Relaxed structures from a DFT study of N on O's site in amorphous InGaZnO4 of low density (5.24 g/cm³)

They can include metastable forms and reference structures, such as a clean host or a free molecule. Learned potentials proposed many of the starting structures, and made any amorphous part.

A periodic cell (Ga24In24NO95Zn24, charge -1), relaxed in HSE06:
168
Lattice="13.4954 0 0 0 13.4954 0 0 0 13.4954" pbc="T T T"
Zn 11.729 1.743 0.05
O 9.764 1.507 0.207
O 4.667 11.078 0.194
In 8.915 13.103 0.198
O 4.503 0.978 0.319
Ga 5.922 7.595 0.37
O 12.714 10.286 0.431
O 1.903 12.553 0.442
O 12.939 0.208 0.593
Ga 0.715 5.906 0.714
Zn 8.475 2.737 0.849
O 2.49 6.308 0.766
O 1.99 9.561 0.779
O 5.926 5.81 0.855
Ga 10.969 10.393 0.906
O 0.609 4.09 0.974
O 10.584 12.166 0.979
Zn 2.121 2.857 1.234
Zn 8.879 8.258 1.211
In 5.83 12.463 1.159
Zn 3.021 11.092 1.261
Zn 0.299 9.123 1.509
O 4.619 7.998 1.621
O 3.694 3.667 1.795
O 13.369 7.103 1.819
O 7.85 12.41 1.841
Zn 0.996 0.003 1.907
In 4.119 5.675 1.914
O 11.854 2.068 2.076
In 11.58 13.435 2.26
In 4.539 1.908 2.438
O 10.154 7.415 2.372
Zn 13.126 3.442 2.453
Zn 11.642 6.343 2.61
O 2.044 1.441 2.68
O 8.806 3.153 2.674
O 11.216 10.104 2.823
O 5.032 13.472 2.823
O 8.451 9.34 2.905
O 6.075 10.832 2.887
O 11.514 4.478 2.964
Zn 4.876 9.266 3.042
O 6.025 3.175 3.138
Ga 7.914 11.064 3.093
O 13.205 12.492 3.129
Ga 10.491 2.678 3.241
O 3.423 10.784 3.299
O 10.17 0.764 3.49
O 0.408 9.547 3.481
Ga 10.078 8.812 3.556
Zn 0.548 7.504 3.832
Ga 12.671 10.856 3.771
O 4.272 5.764 3.912
Ga 7.57 2.755 3.991
In 4.913 11.993 4.238
O 0.391 3.532 4.267
O 2.281 7.859 4.378
Zn 2.174 9.807 4.432
O 8.997 11.735 4.442
O 12.509 6.581 4.518
Ga 8.949 0.069 4.648
In 1.887 2.238 4.604
O 7.548 1.155 4.835
O 3.921 2.566 4.779
In 5.207 4.238 4.845
O 5.117 8.586 4.92
In 12.149 4.441 4.998
O 10.56 3.087 5.057
O 10.33 8.429 5.309
O 7.2 3.913 5.451
In 3.797 7.055 5.479
O 12.237 11.079 5.539
O 6.362 11.134 5.617
Zn 10.41 11.622 5.905
O 4.381 12.989 6.012
Ga 6.236 9.362 6.096
O 9.875 0.017 6.308
O 2.105 1.07 6.298
Zn 4.336 1.424 6.28
O 2.112 10.661 6.28
In 11.905 7.32 6.378
Zn 10.493 1.891 6.588
O 4.757 5.475 6.552
Ga 9.35 8.812 6.822
Zn 2.544 12.598 6.813
O 12.091 5.266 6.9
O 7.589 8.409 6.905
O 13.478 8.502 6.962
O 12.292 2.275 7.139
In 0.091 10.689 7.103
O 2.991 7.817 7.285
In 7.327 3.208 7.351
O 9.731 10.512 7.354
In 5.72 11.963 7.418
O 5.488 2.172 7.636
In 0.598 1.361 7.712
O 1.054 3.503 7.787
O 10.471 7.74 7.841
O 5.486 9.787 7.798
Ga 12.764 3.908 7.909
In 3.415 9.798 7.88
O 0.835 12.675 7.853
Zn 8.826 0.075 7.992
O 8.952 2.149 8.001
Ga 1.318 7.83 8.023
Ga 5.167 5.487 8.333
O 3.771 11.889 8.391
O 6.984 13.187 8.358
O 6.923 4.83 8.649
Zn 6.926 8.168 8.824
O 12.425 10.977 8.777
Zn 1.929 4.66 9.006
O 1.654 9.434 8.996
Ga 10.607 10.886 8.956
O 0.911 6.392 9.055
O 10.078 12.622 9.153
O 3.859 4.601 9.279
O 5.373 7.082 9.252
In 5.773 1.152 9.413
O 13.437 1.105 9.657
O 12.229 3.869 9.655
Ga 10.238 7.897 9.665
In 0.103 12.482 9.872
Zn 8.939 2.537 10.074
Ga 7.897 5.675 10.128
N 8.409 7.537 10.054
O 10.155 9.655 10.246
Ga 3.75 12.146 10.25
O 9.25 4.453 10.329
Zn 10.976 5.105 10.345
Ga 12.221 2.181 10.47
O 11.603 6.896 10.479
O 10.516 1.539 10.618
O 5.362 12.948 10.629
O 7.259 1.802 10.655
Ga 1.865 9.751 10.836
O 3.619 10.376 10.832
O 2.384 13.192 10.808
Ga 3.647 3.732 10.941
O 1.812 3.997 10.898
In 0.167 6.832 10.924
Ga 10.445 13.199 10.858
O 4.439 2.077 10.975
Zn 5.093 6.549 11.077
O 6.891 10.325 11.292
O 0.702 11.043 11.277
Zn 7.144 12.242 11.277
O 12.14 12.761 11.409
O 6.85 5.715 11.614
O 1.625 8.126 11.662
In 8.512 9.133 11.721
O 9.066 12.428 11.74
O 4.431 4.885 12.121
Zn 5.162 10.077 12.087
O 12.568 2.792 12.174
In 5.985 1.549 12.367
Ga 0.706 3.629 12.355
O 4.795 8.029 12.378
O 0.128 5.552 12.485
In 2.838 0.516 12.625
Ga 6.111 4.685 12.916
O 1.81 2.238 12.971
In 13.414 11.982 12.981
O 6.894 13.31 13.024
O 6.871 3.12 13.414
In 2.987 8.093 13.408
O 7.517 8.2 13.425
O 9.824 9.417 13.408
